Relaxed surfaces of Li2O (Pnma)

Miller indices refer to the conventional cell with roughly a = 5.1 Å, b = 3.1 Å, c = 5.8 Å. A slab's termination, or an adsorbate's site, needn't be the most stable one. Unless it was free, the lattice is the bulk crystal's, which may come from another functional.

A (001) slab (16 Li and 8 O atoms), relaxed in r2SCAN:
24
Lattice="3.0894 0 0 0 5.0542 0 0 0 24.628" pbc="T T F"
Li 0.772 2.189 7
Li 2.317 4.504 7.429
O 2.317 1.277 7.482
O 0.772 3.783 8.354
Li 0.772 0.685 8.47
Li 2.317 2.623 8.732
Li 2.317 0.07 10.007
O 0.772 1.263 10.345
Li 0.772 3.228 10.331
Li 2.317 1.847 11.342
O 2.317 3.786 11.39
Li 0.772 0.005 11.785
Li 0.772 2.533 12.843
O 2.317 1.259 13.238
Li 2.317 4.374 13.286
Li 0.772 0.701 14.296
O 0.772 3.79 14.283
Li 2.317 2.597 14.621
Li 2.317 0.096 15.896
Li 0.772 3.212 16.158
O 0.772 1.256 16.274
O 2.317 3.804 17.146
Li 2.317 1.977 17.199
Li 0.772 4.716 17.628

A (100) slab (24 Li and 12 O atoms), relaxed in r2SCAN:
36
Lattice="3.0894 0 0 0 5.8127 0 0 0 29.1119" pbc="T T F"
Li 0.772 4.015 7.406
Li 0.772 0.576 7.599
O 2.317 5.098 8.03
O 0.772 2.283 8.346
Li 2.317 3.184 8.749
Li 2.317 0.884 9.301
Li 0.772 4.757 9.664
Li 0.772 2.38 10.241
O 2.317 3.501 10.745
O 0.772 0.522 10.776
Li 2.317 5.365 11.321
Li 2.317 1.999 11.983
Li 0.772 3.846 12.083
Li 0.772 0.46 12.74
O 0.772 2.331 13.303
O 2.317 5.236 13.281
Li 2.317 3.375 13.846
Li 2.317 0.918 14.504
Li 0.772 4.895 14.608
Li 0.772 2.438 15.266
O 0.772 0.577 15.831
O 2.317 3.481 15.809
Li 2.317 5.352 16.372
Li 2.317 1.967 17.029
Li 0.772 3.814 17.129
Li 0.772 0.448 17.791
O 2.317 5.29 18.336
O 0.772 2.312 18.367
Li 2.317 3.432 18.87
Li 2.317 1.056 19.448
Li 0.772 4.929 19.811
Li 0.772 2.629 20.363
O 2.317 3.53 20.766
O 0.772 0.715 21.082
Li 2.317 5.236 21.513
Li 2.317 1.798 21.706

A (011) slab (32 Li and 16 O atoms), relaxed in r2SCAN:
48
Lattice="5.0542 0 0 0 6.5827 0 0 0 24.4757" pbc="T T F"
Li 4.638 0.873 7.301
Li 2.943 4.165 7.301
Li 1.734 2.334 7.769
Li 0.794 5.625 7.769
O 3.651 2.376 7.858
O 3.93 5.668 7.858
Li 2.979 0.638 8.488
O 1.127 0.732 8.505
Li 4.602 3.93 8.488
O 1.4 4.024 8.505
Li 4.918 1.838 9.343
Li 2.663 5.13 9.343
Li 2.695 2.825 9.74
Li 4.887 6.117 9.74
Li 1.743 0.805 10.388
Li 0.784 4.096 10.388
O 3.694 0.89 10.492
O 3.888 4.182 10.492
O 1.239 2.449 11.274
O 1.288 5.741 11.274
Li 4.358 2.545 11.368
Li 3.223 5.837 11.368
Li 0.06 0.447 12.059
Li 2.467 3.738 12.059
Li 2.587 1.394 12.417
Li 4.994 4.686 12.417
Li 0.696 2.588 13.108
Li 1.831 5.879 13.108
O 3.815 2.683 13.202
O 3.766 5.975 13.202
O 1.167 0.951 13.984
O 1.36 4.243 13.984
Li 4.27 1.037 14.087
Li 3.312 4.328 14.087
Li 2.36 2.307 14.735
Li 0.167 5.599 14.735
Li 2.391 0.003 15.133
Li 0.136 3.294 15.133
O 3.654 1.109 15.971
Li 0.452 1.203 15.988
O 3.927 4.401 15.971
Li 2.075 4.495 15.988
O 1.403 2.756 16.618
O 1.124 6.048 16.618
Li 3.321 2.799 16.706
Li 4.261 6.091 16.706
Li 2.111 0.968 17.174
Li 0.416 4.259 17.174

A (102) slab (40 Li and 20 O atoms), relaxed in r2SCAN:
60
Lattice="3.0894 0 0 0 11.6606 0 0 0 26.5625" pbc="T T F"
Li 0.266 4.189 7.017
Li 1.913 0.192 7.32
Li 2.025 8.56 7.512
Li 1.757 2.412 7.744
Li 1.976 6.298 7.655
O 0.255 1.297 7.802
O 1.807 4.39 7.752
O 0.446 7.441 8.023
O 2.025 10.216 8.426
Li 0.472 11.322 8.785
Li 0.52 9.172 9.019
Li 0.574 6.097 9.443
Li 2.193 4.173 9.542
Li 2.561 1.397 9.75
Li 2.17 7.75 10.028
Li 2.032 10.648 10.3
O 2.122 5.848 10.535
O 0.499 0.069 10.694
O 2.283 2.882 10.899
O 0.655 8.614 10.903
Li 0.725 4.093 11.296
Li 0.761 1.813 11.434
Li 0.669 6.866 11.684
Li 0.624 10.292 11.967
Li 2.218 8.626 12.056
Li 2.317 0.397 12.372
Li 2.219 5.409 12.481
Li 2.292 3.039 12.793
O 2.197 10.221 13.131
O 0.681 4.502 13.186
O 2.225 7.171 13.328
O 0.652 1.452 13.384
Li 0.747 8.634 13.721
Li 0.674 6.264 14.033
Li 0.772 11.276 14.142
Li 2.168 1.38 14.547
Li 0.673 3.046 14.458
Li 2.214 4.806 14.83
Li 2.305 9.859 15.08
Li 2.27 7.58 15.218
O 2.199 3.058 15.611
O 0.738 8.79 15.615
O 2.044 11.603 15.821
O 0.577 5.824 15.979
Li 0.487 1.025 16.214
Li 0.625 3.922 16.486
Li 1.017 10.275 16.765
Li 0.648 7.5 16.972
Li 2.119 5.576 17.072
Li 2.065 2.501 17.495
Li 2.017 0.35 17.73
O 0.48 1.457 18.088
O 1.991 4.232 18.491
O 1.8 10.376 18.713
O 0.263 7.283 18.763
Li 0.213 9.261 18.77
Li 0.431 5.375 18.859
Li 0.48 3.113 19.002
Li 0.368 11.48 19.195
Li 1.811 7.483 19.497
